Relaxed structures from a DFT study of interstitial H in a stack of amorphous ZrO2 between TiN(001) electrodes with 5.2 more O per nm²

They can include metastable forms and reference structures, such as a clean host or a free molecule. Learned potentials proposed many of the starting structures, and made any amorphous part.

A periodic cell (HN65O116Ti65Zr52), relaxed in r2SCAN:
299
Lattice="10.79 0 0 0 10.79 0 -0.3467 -0.4592 28.3002" pbc="T T T"
Ti 5.04 5.859 0.032
Ti 2.499 7.53 0.05
Ti 6.691 8.284 0.034
N 10.397 0.425 0.097
N 7.932 2.081 0.114
N 1.29 2.95 0.14
N 2.93 5.463 0.118
N 7.106 6.238 0.147
N 0.451 7.157 0.103
N 8.768 8.729 0.136
N 6.257 10.385 0.11
N 3.768 1.272 0.217
N 5.454 3.754 0.153
N 9.612 4.565 0.157
N 4.585 7.898 0.243
Ti 4.187 9.942 0.166
N 2.131 9.536 0.257
N 10.008 2.504 2.15
N 8.35 0.022 2.156
Ti 10.427 0.415 2.166
N 1.692 0.855 2.185
Ti 3.74 1.29 2.232
N 5.856 1.681 2.164
Ti 7.957 2.103 2.196
Ti 1.266 2.904 2.209
N 3.353 3.354 2.152
Ti 5.46 3.758 2.224
N 7.523 4.166 2.184
Ti 9.596 4.589 2.192
N 0.866 5.016 2.161
Ti 2.918 5.409 2.229
N 5.022 5.826 2.183
Ti 7.128 6.233 2.239
N 9.18 6.663 2.173
Ti 0.428 7.112 2.199
N 2.515 7.492 2.183
N 6.693 8.32 2.183
Ti 8.797 8.751 2.19
N 0.038 9.162 2.227
N 4.191 9.983 2.232
Ti 6.296 10.405 2.235
Ti 4.605 7.886 2.259
Ti 2.064 9.59 2.26
Ti 8.346 0.024 4.315
N 10.419 0.441 4.303
N 3.775 1.27 4.341
Ti 5.859 1.682 4.301
N 7.93 2.096 4.3
Ti 10.004 2.509 4.306
N 1.285 2.932 4.324
Ti 3.357 3.349 4.325
N 5.438 3.758 4.316
Ti 7.522 4.165 4.338
N 9.589 4.589 4.317
Ti 0.866 5.011 4.332
N 2.94 5.42 4.325
Ti 5.019 5.835 4.314
N 7.102 6.247 4.333
Ti 9.178 6.667 4.315
N 0.45 7.084 4.329
Ti 2.514 7.496 4.338
Ti 6.694 8.325 4.29
N 8.757 8.736 4.311
Ti 4.197 9.983 4.303
N 6.272 10.397 4.324
Ti 1.694 0.853 4.37
N 4.609 7.909 4.352
Ti 0.035 9.158 4.372
N 2.115 9.573 4.364
N 8.336 0.026 6.439
Ti 10.423 0.459 6.424
Ti 7.932 2.088 6.394
N 10.004 2.51 6.448
Ti 1.283 2.933 6.425
Ti 5.424 3.752 6.4
Ti 2.942 5.44 6.419
Ti 7.109 6.257 6.431
Ti 0.411 7.066 6.449
Ti 8.716 8.735 6.414
Ti 6.228 10.385 6.429
N 1.711 0.856 6.491
Ti 3.795 1.246 6.454
N 5.854 1.687 6.452
N 3.357 3.347 6.479
N 7.508 4.164 6.462
Ti 9.596 4.582 6.451
N 0.874 5.006 6.485
N 5.022 5.831 6.461
N 9.16 6.669 6.504
N 2.527 7.5 6.49
Ti 4.647 7.93 6.458
N 6.685 8.322 6.463
N 0.045 9.157 6.479
Ti 2.173 9.574 6.456
N 4.199 9.98 6.461
N 10.39 0.465 8.446
N 9.591 4.54 8.445
N 8.751 8.781 8.444
N 3.811 1.274 8.501
N 7.935 2.082 8.484
N 5.422 3.76 8.478
N 2.949 5.436 8.512
N 7.093 6.201 8.502
N 0.413 7.079 8.539
N 4.619 7.883 8.454
N 6.255 10.427 8.455
N 1.276 2.925 8.595
Ti 7.504 4.097 8.611
Ti -0.012 9.16 8.618
N 2.17 9.585 8.638
Ti 8.322 0.057 8.654
Ti 1.723 0.855 8.654
Ti 3.396 3.362 8.704
Ti 0.88 5.041 8.715
Ti 5.012 5.813 8.732
Ti 2.551 7.492 8.694
Ti 5.804 1.729 8.774
Ti 9.998 2.481 8.801
Ti 9.051 6.763 8.886
Ti 6.741 8.299 9.045
Ti 4.432 9.9 9.102
H 9.479 4.87 10.255
O 7.906 7.616 10.442
O 5.671 8.967 10.448
O 8.128 0.076 10.481
O 1.524 0.857 10.5
O 7.607 3.903 10.494
O 0.012 9.298 10.457
O 5.896 1.925 10.6
O 10.004 2.55 10.649
O 3.291 3.273 10.58
O 0.914 4.876 10.581
O 9.312 5.762 10.628
O 5.148 5.872 10.566
O 2.669 7.676 10.55
O 3.884 10.487 10.845
Zr 2.011 9.633 11.125
Zr 1.353 2.872 11.289
Zr 7.893 1.968 11.618
Zr 7.218 5.662 11.556
Zr 9.134 9.437 11.851
Zr 3.88 6.688 12.114
Zr 4.617 2.754 12.247
Zr -0.138 5.721 12.318
Zr 5.434 9.895 12.326
O 10.166 7.7 12.405
O 9.231 0.551 12.542
O 7.301 9.025 12.524
O 6.203 4.063 12.617
O 2.586 1.954 12.69
O 3.765 8.647 12.725
O 5.99 6.703 12.845
O 6.166 1 12.856
O 3.683 4.687 12.929
O 1.802 6.684 12.887
O 1.078 9.944 12.864
O 0.895 4.05 13.004
O 8.695 5.291 13.036
O 8.359 2.613 13.521
O 4.015 0.004 13.935
O 9.257 9.269 14.125
Zr 2.048 0.634 14.18
Zr 0.401 8.276 14.151
O 4.707 2.776 14.274
O 3.945 6.626 14.286
Zr 5.351 4.996 14.433
Zr 2.124 5.229 14.382
Zr 7.392 8.024 14.438
O 5.809 9.19 14.428
Zr 9.111 0.884 14.547
O 0.103 6.134 14.477
O 0.265 1.469 14.624
Zr 8.369 4.217 14.924
O 7.085 6.062 15.006
Zr 3.845 8.714 14.955
Zr 5.409 1.041 15.115
O 1.955 9.436 15.133
O 7.344 0.762 15.712
O 6.625 3.774 15.794
O 2.422 1.501 15.978
O 9.259 2.612 15.984
O 1.048 4.199 16.022
O 2.123 6.677 15.963
O -0.165 8.111 16.061
O 4.253 4.896 16.242
O 9.744 0.036 16.439
O 9.149 5.403 16.468
O 7.364 8.211 16.543
O 4.521 10.28 16.458
Zr 0.534 2.322 16.617
O 4.604 7.717 16.585
Zr 0.241 6.143 16.706
O 4.834 1.979 16.814
Zr 8.387 1.034 17.621
Zr 5.47 3.683 17.642
Zr 3.397 6.347 17.554
Zr 0.047 9.443 17.603
O 1.098 0.433 17.8
Zr 8.046 6.58 17.764
Zr 5.674 9.034 17.792
Zr 3.281 0.979 17.896
O 9.965 7.421 18.241
O 9.96 2.23 18.418
O 7.215 2.648 18.449
O 1.429 5.921 18.415
O 6.931 -0.148 18.461
O 1.889 2.645 18.492
O 1.791 8.741 18.496
O 6.584 5.398 18.562
O 4.022 4.801 18.731
O 4.445 10.282 19.014
O 9.629 10.349 19.025
O 4.424 7.615 19.056
O 7.135 7.959 19.118
O 4.442 2.242 19.186
O 9.225 5.274 19.19
Zr 0.412 1.216 19.707
O 2.356 0.409 19.941
Zr 2.913 3.669 20.013
Zr 8.167 3.733 19.971
Zr 0.057 6.52 19.978
Zr 3.028 9.057 20.029
Zr 5.933 0.905 20.165
Zr 5.887 6.686 20.442
Zr 8.204 9.366 20.508
O 8 0.698 20.757
O 10.001 8.213 20.757
O 6.441 2.747 20.974
O 1.646 7.65 21.015
O 6.209 9.751 20.989
O 1.294 2.575 21.101
O 1.733 5.1 21.089
O 9.517 2.876 21.218
O 7.226 5.106 21.238
O 4.547 5.32 21.364
O 0.205 0.24 21.591
O 10.021 5.582 21.646
O 7.283 7.584 21.619
O 4.366 7.832 21.607
O 3.69 2.942 21.691
O 4.667 0.651 21.82
Zr 2.641 1.106 21.999
O 2.725 9.784 21.99
Zr 2.873 6.349 22.347
Zr 0.492 8.945 22.336
Zr 5.574 3.785 22.439
Zr 0.295 4.039 22.411
Zr 9.043 1.141 22.498
O 8.902 9.745 22.456
Zr 5.011 9.565 22.668
Zr 8.262 6.213 22.767
O 7.725 2.4 23.487
O 9.989 7.641 23.56
O 1.923 7.76 23.578
O 10.396 2.503 23.679
O 6.696 5.112 23.739
O 2.12 1.815 23.841
O 1.476 5.138 23.786
O 3.977 5.698 23.992
O 6.614 9.938 23.975
O 1.041 10.096 24.025
O 4.876 2.869 24.065
O 9.53 4.948 24.053
O 7.525 7.405 24.307
O 3.947 -0.209 24.369
O 9.42 0.299 24.425
O 4.651 8.231 24.401
Zr 8.601 9.189 24.494
Zr 8.623 3.324 24.941
Zr 5.703 6.534 24.933
Zr 0.459 1.06 24.974
Zr 2.447 9.03 25.069
Zr 3.792 1.752 25.171
Zr -0.253 6.436 25.289
Zr 2.722 5.168 25.585
Zr 5.645 9.81 25.79
O 9.958 8.28 26.026
O 1.984 7.101 26.21
O 2.008 1.145 26.328
O 9.818 2.183 26.3
O 0.692 4.779 26.324
O 7.753 10.085 26.332
O 5.324 1.013 26.413
O 3.164 3.356 26.364
O 7.229 3.645 26.352
O 4.616 5.616 26.448
O 8.959 5.912 26.413
O 6.175 7.886 26.495
O 0.838 9.945 26.524
O 3.756 9.413 26.617
Ti -0.243 8.813 27.775
Ti 1.435 0.334 27.971
Ti 7.157 3.695 28.119
Ti 7.974 10.32 28.131
Ti 9.681 2.071 28.169
Ti 0.525 4.547 28.168
Ti 8.826 6.212 28.183
Ti 5.495 1.248 28.292
Ti 2.977 2.901 28.27

A periodic cell (HN65O116Ti65Zr52), relaxed in r2SCAN:
299
Lattice="10.79 0 0 0 10.79 0 -0.3467 -0.4592 28.3002" pbc="T T T"
Ti 5.043 5.85 0.029
Ti 2.504 7.522 0.048
Ti 6.697 8.276 0.033
N 10.402 0.418 0.098
N 7.938 2.073 0.118
N 1.294 2.944 0.143
N 2.935 5.455 0.119
N 7.111 6.23 0.149
N 0.456 7.148 0.106
N 8.773 8.721 0.137
N 6.262 10.378 0.111
N 3.774 1.264 0.218
N 5.458 3.746 0.154
N 9.616 4.558 0.166
N 4.59 7.89 0.244
Ti 4.192 9.934 0.165
N 2.136 9.527 0.257
N 8.355 0.013 2.159
Ti 10.433 0.407 2.168
N 1.696 0.848 2.185
Ti 3.742 1.281 2.233
N 5.862 1.673 2.165
Ti 7.963 2.095 2.197
N 10.013 2.496 2.156
Ti 1.27 2.896 2.209
N 3.357 3.347 2.153
Ti 5.467 3.749 2.226
N 7.529 4.157 2.189
Ti 9.603 4.581 2.204
N 0.871 5.008 2.165
Ti 2.919 5.4 2.232
N 5.028 5.818 2.184
Ti 7.137 6.224 2.239
N 9.185 6.655 2.174
Ti 0.431 7.104 2.197
N 2.52 7.484 2.183
N 6.699 8.311 2.184
Ti 8.802 8.741 2.19
N 0.043 9.153 2.227
N 4.196 9.975 2.231
Ti 6.299 10.398 2.235
Ti 4.613 7.878 2.258
Ti 2.071 9.581 2.26
Ti 8.354 0.013 4.318
N 10.424 0.431 4.304
N 3.78 1.261 4.338
Ti 5.868 1.673 4.302
N 7.936 2.087 4.304
Ti 10.008 2.497 4.316
N 1.29 2.924 4.329
Ti 3.364 3.342 4.326
N 5.443 3.749 4.314
Ti 7.524 4.157 4.343
N 9.594 4.581 4.341
Ti 0.876 5.002 4.337
N 2.948 5.412 4.322
Ti 5.025 5.827 4.316
N 7.109 6.238 4.338
Ti 9.185 6.663 4.317
N 0.456 7.075 4.333
Ti 2.518 7.485 4.337
N 4.614 7.9 4.349
Ti 6.701 8.316 4.292
N 8.762 8.728 4.314
Ti 4.202 9.973 4.301
N 6.277 10.388 4.322
Ti 1.695 0.846 4.368
Ti 0.038 9.148 4.372
N 2.119 9.565 4.362
N 8.341 0.013 6.439
Ti 10.429 0.444 6.416
Ti 3.798 1.232 6.444
N 5.859 1.676 6.45
Ti 7.938 2.081 6.401
Ti 1.288 2.921 6.437
Ti 5.429 3.739 6.39
Ti 9.601 4.586 6.438
Ti 2.95 5.434 6.405
Ti 7.124 6.244 6.443
Ti 8.721 8.714 6.42
Ti 2.18 9.568 6.444
Ti 6.231 10.378 6.422
N 1.716 0.846 6.49
N 10.009 2.501 6.461
N 3.364 3.337 6.478
N 7.514 4.154 6.47
N 0.882 4.998 6.491
N 5.029 5.823 6.459
N 9.167 6.657 6.491
Ti 0.41 7.057 6.465
N 2.536 7.494 6.483
Ti 4.657 7.925 6.451
N 6.691 8.312 6.464
N 0.05 9.147 6.479
N 4.203 9.971 6.455
N 4.625 7.883 8.448
N 10.396 0.442 8.45
N 3.813 1.256 8.502
N 7.932 2.067 8.478
N 5.425 3.748 8.48
N 9.603 4.511 8.504
N 2.961 5.431 8.512
N 7.107 6.192 8.51
N 0.434 7.072 8.532
N 8.751 8.777 8.458
N 6.251 10.415 8.456
N 1.287 2.908 8.587
Ti 7.437 4.068 8.621
Ti 0.002 9.163 8.622
N 2.18 9.581 8.639
Ti 8.317 0.034 8.661
Ti 1.736 0.842 8.664
Ti 3.415 3.336 8.704
Ti 0.974 5.059 8.713
Ti 5.003 5.813 8.733
Ti 2.568 7.511 8.69
Ti 5.816 1.698 8.773
Ti 10.006 2.402 8.802
Ti 9.008 6.811 8.999
Ti 6.683 8.329 9.038
Ti 4.399 9.924 9.111
H 9.565 4.68 9.537
O 7.809 7.671 10.446
O 8.126 0.086 10.482
O 1.516 0.847 10.501
O 7.618 3.9 10.48
O 2.682 7.681 10.542
O 5.617 8.99 10.45
O 0.012 9.277 10.463
O 5.897 1.916 10.593
O 10.011 2.522 10.634
O 3.293 3.261 10.572
O 0.929 4.877 10.551
O 5.14 5.873 10.554
O 9.301 5.886 10.626
O 3.859 10.517 10.858
Zr 2.01 9.624 11.149
Zr 1.343 2.876 11.286
Zr 7.262 5.682 11.525
Zr 7.881 1.988 11.633
Zr 9.128 9.471 11.864
Zr 3.889 6.7 12.105
Zr 4.616 2.769 12.242
Zr 10.59 5.742 12.235
Zr 5.411 9.915 12.335
O 10.111 7.726 12.444
O 9.232 0.582 12.542
O 7.289 9.073 12.528
O 6.194 4.067 12.589
O 2.564 1.971 12.695
O 3.731 8.667 12.719
O 5.996 6.726 12.817
O 6.148 1.022 12.86
O 3.666 4.703 12.905
O 1.775 6.707 12.855
O 1.055 9.954 12.867
O 0.852 4.068 12.962
O 8.685 5.27 13.016
O 8.337 2.616 13.534
O 4.005 0.021 13.94
O 9.236 9.313 14.141
Zr 2.033 0.647 14.183
Zr 0.38 8.276 14.153
O 4.693 2.804 14.272
Zr 2.076 5.249 14.329
O 3.938 6.635 14.27
Zr 5.343 5.004 14.419
Zr 7.377 8.035 14.424
O 5.785 9.187 14.423
O 0.081 6.147 14.463
Zr 9.099 0.884 14.556
O 0.252 1.48 14.631
Zr 8.367 4.227 14.923
O 7.084 6.065 14.971
Zr 3.823 8.724 14.953
Zr 5.396 1.067 15.118
O 1.938 9.45 15.138
O 7.328 0.771 15.717
O 6.624 3.782 15.788
O 2.115 6.677 15.945
O 2.414 1.513 15.977
O 9.247 2.616 15.994
O 1.029 4.206 16.002
O -0.182 8.116 16.062
O 4.287 4.926 16.255
O 9.734 0.043 16.448
O 9.135 5.415 16.471
O 7.345 8.206 16.537
O 4.515 10.301 16.459
Zr 0.527 2.336 16.617
O 4.582 7.738 16.582
Zr 0.234 6.145 16.694
O 4.821 2.004 16.815
Zr 3.39 6.352 17.544
Zr 8.382 1.05 17.624
Zr 5.471 3.704 17.642
Zr 0.045 9.45 17.601
O 1.095 0.44 17.799
Zr 8.048 6.596 17.772
Zr 5.669 9.045 17.785
Zr 3.279 0.987 17.894
O 9.961 7.431 18.245
O 9.955 2.241 18.427
O 1.422 5.925 18.405
O 6.928 -0.136 18.462
O 1.885 2.654 18.489
O 7.212 2.662 18.452
O 1.787 8.745 18.497
O 6.584 5.414 18.573
O 4.016 4.811 18.733
O 4.444 10.288 19.015
O 9.633 10.356 19.031
O 4.424 7.62 19.051
O 7.134 7.976 19.119
O 4.439 2.246 19.19
O 9.226 5.281 19.194
Zr 0.409 1.217 19.704
O 2.354 0.415 19.938
Zr 2.911 3.671 20.009
Zr 8.168 3.74 19.974
Zr 0.059 6.528 19.974
Zr 3.028 9.062 20.026
Zr 5.931 0.912 20.166
Zr 5.886 6.693 20.436
Zr 8.206 9.375 20.508
O 8.004 0.708 20.758
O 10.004 8.221 20.759
O 6.44 2.751 20.98
O 1.648 7.652 21.015
O 6.213 9.762 20.995
O 1.289 2.581 21.099
O 1.734 5.104 21.09
O 9.513 2.888 21.231
O 7.225 5.11 21.24
O 4.549 5.329 21.366
O 0.208 0.247 21.595
O 10.024 5.591 21.645
O 7.283 7.588 21.617
O 4.364 7.841 21.604
O 3.686 2.95 21.694
O 4.661 0.654 21.821
Zr 2.636 1.111 21.994
O 2.718 9.789 21.988
Zr 2.874 6.353 22.344
Zr 0.497 8.951 22.334
Zr 5.57 3.792 22.438
Zr 0.292 4.044 22.407
Zr 9.045 1.146 22.501
O 8.902 9.751 22.458
Zr 5.012 9.569 22.667
Zr 8.262 6.218 22.763
O 7.728 2.398 23.496
O 9.992 7.645 23.56
O 1.926 7.763 23.58
O 10.4 2.507 23.684
O 6.701 5.111 23.742
O 2.123 1.814 23.844
O 1.472 5.146 23.79
O 9.532 4.951 24.049
O 3.979 5.695 23.991
O 6.617 9.939 23.976
O 1.043 10.097 24.028
O 4.878 2.87 24.066
O 7.527 7.406 24.308
O 3.949 -0.214 24.373
O 9.424 0.299 24.429
O 4.657 8.228 24.399
Zr 8.606 9.189 24.491
Zr 8.627 3.329 24.942
Zr 5.706 6.531 24.931
Zr 0.462 1.062 24.974
Zr 2.45 9.03 25.069
Zr 3.796 1.749 25.168
Zr -0.245 6.432 25.28
Zr 2.725 5.163 25.581
Zr 5.649 9.804 25.789
O 9.963 8.272 26.027
O 1.988 7.094 26.211
O 2.011 1.14 26.33
O 9.821 2.183 26.304
O 0.697 4.772 26.325
O 7.758 10.079 26.333
O 5.328 1.008 26.414
O 3.168 3.35 26.366
O 7.232 3.639 26.358
O 4.62 5.61 26.447
O 8.969 5.9 26.412
O 6.179 7.879 26.496
O 0.843 9.937 26.526
O 3.761 9.405 26.618
Ti -0.239 8.805 27.775
Ti 1.439 0.326 27.971
Ti 7.162 3.688 28.123
Ti 7.98 10.313 28.132
Ti 9.685 2.065 28.169
Ti 0.53 4.539 28.167
Ti 8.833 6.202 28.181
Ti 5.499 1.24 28.291
Ti 2.983 2.894 28.268

A periodic cell (HN65O116Ti65Zr52), relaxed in r2SCAN:
299
Lattice="10.79 0 0 0 10.79 0 -0.3467 -0.4592 28.3002" pbc="T T T"
Ti 5.043 5.861 0.033
Ti 2.502 7.531 0.046
Ti 6.694 8.287 0.031
N 10.402 0.424 0.095
N 7.934 2.08 0.113
N 1.296 2.949 0.135
N 2.934 5.463 0.113
N 7.11 6.237 0.143
N 0.456 7.159 0.096
N 8.773 8.73 0.132
N 6.261 10.385 0.107
N 3.772 1.271 0.216
N 5.459 3.754 0.153
N 9.614 4.563 0.153
N 4.59 7.898 0.241
Ti 4.191 9.94 0.164
N 2.136 9.535 0.256
N 10.013 2.504 2.146
N 3.359 3.354 2.15
N 8.355 0.022 2.154
Ti 10.432 0.412 2.162
N 1.698 0.854 2.182
Ti 3.744 1.291 2.23
N 5.861 1.681 2.163
Ti 7.961 2.103 2.19
Ti 1.272 2.903 2.206
Ti 5.464 3.759 2.218
N 7.527 4.165 2.186
Ti 9.602 4.59 2.184
N 0.871 5.016 2.152
Ti 2.924 5.407 2.225
N 5.027 5.827 2.181
Ti 7.132 6.234 2.232
N 9.184 6.663 2.161
Ti 0.434 7.114 2.193
N 2.521 7.492 2.18
N 6.697 8.319 2.179
Ti 8.803 8.751 2.183
N 0.044 9.163 2.222
N 4.196 9.983 2.231
Ti 6.301 10.403 2.233
Ti 4.608 7.885 2.257
Ti 2.069 9.591 2.258
Ti 8.352 0.022 4.314
N 10.426 0.44 4.3
N 3.78 1.269 4.339
Ti 5.863 1.677 4.298
N 7.936 2.093 4.29
Ti 10.014 2.507 4.301
N 1.292 2.932 4.32
Ti 3.361 3.35 4.325
N 5.441 3.758 4.308
N 9.598 4.589 4.301
Ti 0.873 5.013 4.321
N 2.946 5.421 4.323
Ti 5.022 5.839 4.308
N 7.108 6.249 4.325
Ti 9.186 6.67 4.297
N 0.456 7.084 4.324
Ti 2.519 7.497 4.335
N 4.615 7.909 4.35
Ti 6.7 8.329 4.286
N 8.763 8.737 4.309
Ti 4.202 9.98 4.301
N 6.277 10.397 4.322
Ti 1.701 0.851 4.366
Ti 7.529 4.163 4.356
Ti 0.041 9.157 4.368
N 2.12 9.572 4.364
N 8.343 0.021 6.438
Ti 10.432 0.452 6.422
N 5.86 1.688 6.449
Ti 7.94 2.071 6.384
N 10.012 2.51 6.439
Ti 1.291 2.931 6.421
Ti 5.418 3.757 6.397
N 7.517 4.168 6.442
Ti 9.616 4.595 6.429
Ti 2.942 5.442 6.421
Ti 7.124 6.278 6.419
Ti 0.406 7.068 6.446
Ti 8.727 8.725 6.425
Ti 6.234 10.382 6.428
N 1.717 0.854 6.489
Ti 3.802 1.246 6.454
N 3.362 3.348 6.478
N 0.879 5.008 6.476
N 5.03 5.833 6.458
N 9.168 6.667 6.453
N 2.532 7.5 6.489
Ti 4.654 7.926 6.457
N 6.691 8.323 6.464
N 0.05 9.154 6.479
Ti 2.178 9.574 6.458
N 4.204 9.979 6.459
N 10.394 0.459 8.444
Ti 7.527 4.113 8.449
N 9.591 4.559 8.442
N 3.821 1.276 8.5
N 7.942 2.089 8.468
N 5.436 3.772 8.48
N 2.961 5.441 8.508
N 7.113 6.202 8.507
N 0.402 7.07 8.539
N 4.625 7.882 8.453
N 8.758 8.773 8.453
N 6.262 10.435 8.455
Ti 8.326 0.073 8.649
N 1.279 2.926 8.582
Ti -0.026 9.146 8.619
N 2.175 9.586 8.636
Ti 1.727 0.851 8.657
Ti 3.398 3.372 8.693
Ti 0.842 5.045 8.727
Ti 5.028 5.814 8.737
Ti 2.57 7.487 8.691
Ti 5.82 1.741 8.767
Ti 10.015 2.486 8.786
Ti 9.057 6.694 9.025
Ti 6.737 8.316 9.039
Ti 4.424 9.921 9.105
O 5.647 8.991 10.441
O 8.127 0.07 10.485
O 1.525 0.857 10.496
H 8.736 4.049 10.525
O 2.676 7.682 10.546
O 7.836 7.667 10.463
O 0.009 9.291 10.458
O 5.905 1.97 10.595
O 10.045 2.548 10.629
O 3.288 3.278 10.569
O 7.777 3.845 10.571
O 0.935 4.892 10.57
O 5.163 5.881 10.574
O 9.268 5.839 10.675
O 3.873 10.504 10.856
Zr 2.003 9.637 11.127
Zr 1.34 2.888 11.282
Zr 7.224 5.74 11.583
Zr 7.835 1.875 11.697
Zr 9.121 9.429 11.851
Zr 3.859 6.689 12.108
Zr 4.599 2.779 12.228
Zr 10.591 5.732 12.252
Zr 5.409 9.881 12.331
O 10.147 7.72 12.424
O 7.29 9.056 12.543
O 9.221 0.537 12.565
O 6.176 4.091 12.573
O 2.571 1.973 12.695
O 3.744 8.647 12.729
O 6.169 0.991 12.843
O 3.658 4.689 12.915
O 1.784 6.688 12.858
O 6.008 6.758 12.851
O 1.072 9.953 12.864
O 0.846 4.058 12.979
O 8.663 5.291 13.06
O 8.332 2.594 13.555
O 4.011 0.015 13.935
O 9.243 9.27 14.146
Zr 2.04 0.642 14.176
Zr 0.389 8.276 14.155
O 4.717 2.786 14.262
Zr 2.075 5.235 14.344
O 3.937 6.619 14.275
Zr 5.334 4.985 14.439
O 5.791 9.191 14.441
O 0.089 6.149 14.469
Zr 7.375 8.026 14.451
Zr 9.107 0.865 14.578
O 0.255 1.465 14.639
Zr 8.36 4.212 14.94
O 7.057 6.057 15.015
Zr 3.829 8.713 14.96
Zr 5.398 1.047 15.127
O 1.947 9.443 15.134
O 7.33 0.756 15.726
O 6.619 3.763 15.801
O 2.417 1.505 15.978
O 9.252 2.603 16.006
O 1.028 4.2 16.008
O 2.119 6.669 15.953
O -0.165 8.114 16.07
O 4.268 4.9 16.258
O 9.731 0.024 16.456
O 9.139 5.408 16.47
O 4.508 10.287 16.465
Zr 0.532 2.329 16.624
O 4.591 7.721 16.586
O 7.352 8.208 16.551
Zr 0.235 6.145 16.7
O 4.822 1.986 16.816
Zr 8.384 1.035 17.64
Zr 3.389 6.344 17.551
Zr 0.046 9.439 17.613
Zr 5.465 3.686 17.654
O 1.093 0.433 17.802
Zr 8.042 6.579 17.775
Zr 5.668 9.034 17.795
Zr 3.275 0.976 17.897
O 9.959 7.422 18.246
O 9.955 2.233 18.433
O 1.422 5.92 18.409
O 6.928 -0.152 18.47
O 1.884 2.648 18.491
O 7.209 2.645 18.459
O 1.791 8.738 18.498
O 6.581 5.395 18.571
O 4.015 4.804 18.738
O 4.443 10.282 19.019
O 9.63 10.351 19.036
O 4.422 7.614 19.055
O 7.13 7.959 19.123
O 4.439 2.242 19.187
O 9.221 5.273 19.192
Zr 0.41 1.213 19.712
O 2.355 0.41 19.941
Zr 2.908 3.667 20.015
Zr 8.165 3.733 19.978
Zr 0.056 6.52 19.978
Zr 3.028 9.055 20.032
Zr 5.93 0.907 20.17
Zr 5.883 6.688 20.446
Zr 8.202 9.368 20.511
O 8 0.703 20.759
O 10 8.213 20.759
O 6.438 2.748 20.981
O 1.645 7.649 21.016
O 6.209 9.755 20.994
O 1.29 2.575 21.103
O 1.729 5.1 21.087
O 9.513 2.88 21.228
O 7.224 5.108 21.241
O 4.544 5.321 21.366
O 0.206 0.241 21.596
O 10.02 5.583 21.645
O 7.279 7.585 21.623
O 4.363 7.834 21.607
O 3.686 2.943 21.694
O 4.663 0.652 21.822
Zr 2.638 1.106 22.001
O 2.722 9.784 21.99
Zr 2.87 6.348 22.348
Zr 0.492 8.945 22.338
Zr 5.57 3.79 22.442
Zr 0.292 4.041 22.412
Zr 9.042 1.142 22.503
O 8.9 9.746 22.457
Zr 5.01 9.565 22.67
Zr 8.262 6.215 22.768
O 7.728 2.398 23.494
O 9.991 7.642 23.56
O 1.924 7.761 23.578
O 10.398 2.503 23.681
O 6.698 5.112 23.741
O 2.121 1.816 23.843
O 1.478 5.141 23.784
O 9.534 4.948 24.049
O 3.979 5.697 23.991
O 6.615 9.938 23.974
O 1.044 10.097 24.025
O 4.877 2.869 24.066
O 7.527 7.404 24.309
O 3.948 -0.21 24.368
O 9.425 0.296 24.426
O 4.652 8.23 24.4
Zr 8.603 9.188 24.494
Zr 8.629 3.326 24.942
Zr 5.705 6.533 24.933
Zr 0.461 1.06 24.975
Zr 2.449 9.03 25.07
Zr 3.794 1.751 25.171
Zr -0.25 6.435 25.289
Zr 2.726 5.167 25.584
Zr 5.647 9.81 25.789
O 9.96 8.279 26.025
O 1.988 7.101 26.209
O 2.012 1.142 26.326
O 9.82 2.183 26.299
O 7.226 3.644 26.347
O 0.697 4.778 26.321
O 7.756 10.086 26.33
O 5.327 1.013 26.412
O 3.168 3.354 26.364
O 4.619 5.615 26.446
O 8.963 5.906 26.41
O 6.179 7.886 26.493
O 0.842 9.942 26.523
O 3.759 9.413 26.616
Ti -0.24 8.811 27.772
Ti 1.44 0.331 27.969
Ti 7.158 3.694 28.111
Ti 7.978 10.321 28.128
Ti 9.688 2.072 28.17
Ti 0.532 4.547 28.167
Ti 8.829 6.211 28.183
Ti 5.498 1.244 28.293
Ti 2.979 2.9 28.267
